Relaxed crystal structures

BaH2TeO2F4 (Pmn21), relaxed in r2SCAN:
{"group": "Pmn2_1", "cell": {"a": 8.236, "b": 7.058, "c": 4.698}, "sites": [["Ba", "2a", 0, -0.1439, 0], ["H", "4b", 0.2074, 0.4561, -0.0603], ["Te", "2a", 0, 0.3604, 0.3107], ["O", "4b", 0.1695, 0.5137, 0.1169], ["F", "2a", 0, 0.2374, -0.0651], ["F", "2a", 0, 0.6919, 0.5095], ["F", "4b", 0.1698, 0.1314, 0.3461]]}

KBaTiTaO6 (R3m), relaxed in r2SCAN:
{"group": "R3m", "cell": {"a": 5.663, "c": 13.891}, "sites": [["Ba", "3a", 0, 0, 0], ["K", "3a", 0, 0, 0.4999], ["Ti", "3a", 0, 0, 0.2559], ["Ta", "3a", 0, 0, 0.7532], ["O", "9b", -0.1677, -0.3354, 0.1613], ["O", "9b", -0.1684, -0.3368, 0.6609]]}

RbBaZrNbO6 (F-43m), relaxed in r2SCAN:
{"group": "F-43m", "cell": {"a": 8.254}, "sites": [["Rb", "4a", 0, 0, 0], ["Ba", "4b", 0.5, 0.5, 0.5], ["Zr", "4c", 0.25, 0.25, 0.25], ["Nb", "4d", 0.75, 0.75, 0.75], ["O", "24g", 0.5067, 0.25, 0.25]]}

Ba4Ti3GeO12 (R3m), relaxed in r2SCAN:
{"group": "R3m", "cell": {"a": 11.265, "c": 6.909}, "sites": [["Ba", "3a", 0, 0, 0.5], ["Ba", "9b", 0.5004, 0.4996, 0.5035], ["Ge", "3a", 0, 0, 0.0027], ["Ti", "9b", 0.4983, 0.5017, 0.0135], ["O", "9b", 0.0818, -0.0818, 0.159], ["O", "9b", -0.0822, 0.0822, -0.169], ["O", "18c", 0.2485, -0.0032, 0.4933]]}

Ba3Ti2GeO9 (P-3m1), relaxed in r2SCAN:
{"group": "P-3m1", "cell": {"a": 5.607, "c": 6.867}, "sites": [["Ba", "1a", 0, 0, 0], ["Ba", "2d", "1/3", "2/3", 0.3336], ["Ti", "2d", "1/3", "2/3", 0.8304], ["Ge", "1b", 0, 0, 0.5], ["O", "3e", 0.5, 0, 0], ["O", "6i", 0.1639, 0.8361, 0.6635]]}

Ba3Ti2GeO9 (Cm), relaxed in r2SCAN:
{"group": "Cm", "cell": {"a": 9.753, "b": 5.604, "c": 6.877, "beta": 89.68}, "sites": [["Ba", "2a", 0, 0, 0], ["Ba", "2a", 0.3316, 0, 0.3334], ["Ba", "2a", 0.6647, 0, 0.6664], ["Ti", "2a", 0.337, 0, 0.8293], ["Ti", "2a", 0.6717, 0, 0.1706], ["Ge", "2a", 0.0014, 0, 0.5003], ["O", "2a", 0.4905, 0, -0.0057], ["O", "4b", 0.2444, 0.2534, 0.0022], ["O", "2a", 0.1583, 0, 0.6628], ["O", "4b", -0.0871, 0.2458, 0.663], ["O", "2a", -0.1698, 0, 0.3355], ["O", "4b", 0.0766, 0.2453, 0.3369]]}

Ba3Ti2GeO9 (C2), relaxed in r2SCAN:
{"group": "C2", "cell": {"a": 9.708, "b": 5.63, "c": 6.877, "beta": 90.29}, "sites": [["Ba", "2a", 0, 0, 0], ["Ba", "4c", 0.3332, -0.0033, 0.3335], ["Ti", "4c", 0.334, 0.0076, 0.8294], ["Ge", "2b", 0, 0.0024, 0.5], ["O", "2a", 0, 0.492, 0], ["O", "4c", 0.2522, 0.236, -0.0046], ["O", "4c", 0.1636, -0.0091, 0.6629], ["O", "4c", -0.0817, 0.2363, 0.663], ["O", "4c", -0.0822, -0.2554, 0.6639]]}

Ba3SrTi3GeO12 (P21), relaxed in r2SCAN:
{"group": "P2_1", "cell": {"a": 9.679, "b": 5.601, "c": 9.682, "beta": 109.39}, "sites": [["Ba", "2a", 0.1246, 0, 0.1238], ["Ba", "2a", 0.1253, 0.5033, 0.6254], ["Ba", "2a", 0.3744, 0.5036, 0.3731], ["Sr", "2a", 0.3756, 0.0023, 0.876], ["Ti", "2a", 0.0063, 0.0091, 0.7519], ["Ti", "2a", 0.2532, 0.0128, 0.4991], ["Ti", "2a", 0.4985, 0.5091, 0.7594], ["Ge", "2a", 0.2512, 0.5044, 0.0005], ["O", "2a", 0.1213, 0.7407, 0.3721], ["O", "2a", 0.126, 0.2427, 0.3767], ["O", "2a", 0.1266, 0.9955, 0.6302], ["O", "2a", 0.1288, 0.496, 0.1207], ["O", "2a", 0.1319, 0.2484, 0.8774], ["O", "2a", 0.1321, 0.7439, 0.8779], ["O", "2a", 0.3739, 0.241, 0.6291], ["O", "2a", 0.3744, 0.9962, 0.3754], ["O", "2a", 0.3764, 0.2498, 0.1181], ["O", "2a", 0.3759, 0.4942, 0.8806], ["O", "2a", 0.3771, 0.7412, 0.1183], ["O", "2a", 0.3777, 0.7425, 0.6325]]}

Ba2Sr2Ti3GeO12 (Pn-3m), relaxed in PBEsol:
{"group": "Pn-3m", "origin": 2, "cell": {"a": 7.824}, "sites": [["Ba", "4b", 0, 0, 0], ["Sr", "4c", 0.5, 0.5, 0.5], ["Ti", "6d", 0.25, 0.75, 0.75], ["Ge", "2a", 0.25, 0.25, 0.25], ["O", "12f", 0.5, 0.25, 0.75], ["O", "12g", 0.0033, 0.25, 0.25]]}

Ba2Sr2Ti3GeO12 (R-3m), relaxed in r2SCAN:
{"group": "R-3m", "cell": {"a": 5.67, "c": 27.79}, "sites": [["Ba", "6c", 0, 0, 0.1307], ["Sr", "6c", 0, 0, 0.2787], ["Ti", "3a", 0, 0, 0], ["Ti", "6c", 0, 0, 0.4058], ["Ge", "3b", 0, 0, 0.5], ["O", "18h", 0.4844, 0.5156, 0.1235], ["O", "18h", 0.5014, 0.4986, 0.2937]]}
